Relaxed crystal structures

Ba3Si4P6 (P21/m), relaxed in HSE06:
{"group": "P2_1/m", "cell": {"a": 7.538, "b": 7.325, "c": 11.547, "beta": 99.38}, "sites": [["Ba", "2e", 0.0017, 0.25, 0.0066], ["Ba", "2e", 0.4124, 0.25, 0.6483], ["Ba", "2e", 0.9081, 0.25, 0.6366], ["Si", "2e", 0.3229, 0.25, 0.2971], ["Si", "2e", 0.8259, 0.25, 0.2972], ["Si", "4f", 0.4772, 0.5789, 0.9094], ["P", "2e", 0.1037, 0.25, 0.4131], ["P", "2e", 0.603, 0.25, 0.413], ["P", "4f", 0.202, 0.5019, 0.8177], ["P", "4f", 0.2933, 0.0021, 0.1822]]}

Cu2MgSiTeSe3 (Cm), relaxed in HSE06:
{"group": "Cm", "cell": {"a": 8.259, "b": 8.194, "c": 6.887, "beta": 125.88}, "sites": [["Cu", "4b", 0, 0.2369, 0], ["Mg", "2a", 0.4955, 0, 0.4695], ["Si", "2a", 0.9799, 0, 0.4822], ["Te", "2a", 0.3537, 0, 0.7508], ["Se", "2a", 0.8829, 0, 0.7338], ["Se", "4b", 0.3629, 0.2755, 0.233]]}

Cu2MgSiTeSe3 (Pmn21), relaxed in HSE06:
{"group": "Pmn2_1", "cell": {"a": 8.145, "b": 6.889, "c": 6.734}, "sites": [["Cu", "4b", 0.2361, 0.1707, 0], ["Mg", "2a", 0, 0.3228, 0.4898], ["Si", "2a", 0, 0.6717, 0.9705], ["Se", "2a", 0, 0.3523, 0.8756], ["Te", "2a", 0, 0.696, 0.3415], ["Se", "4b", 0.2273, 0.839, 0.8599]]}
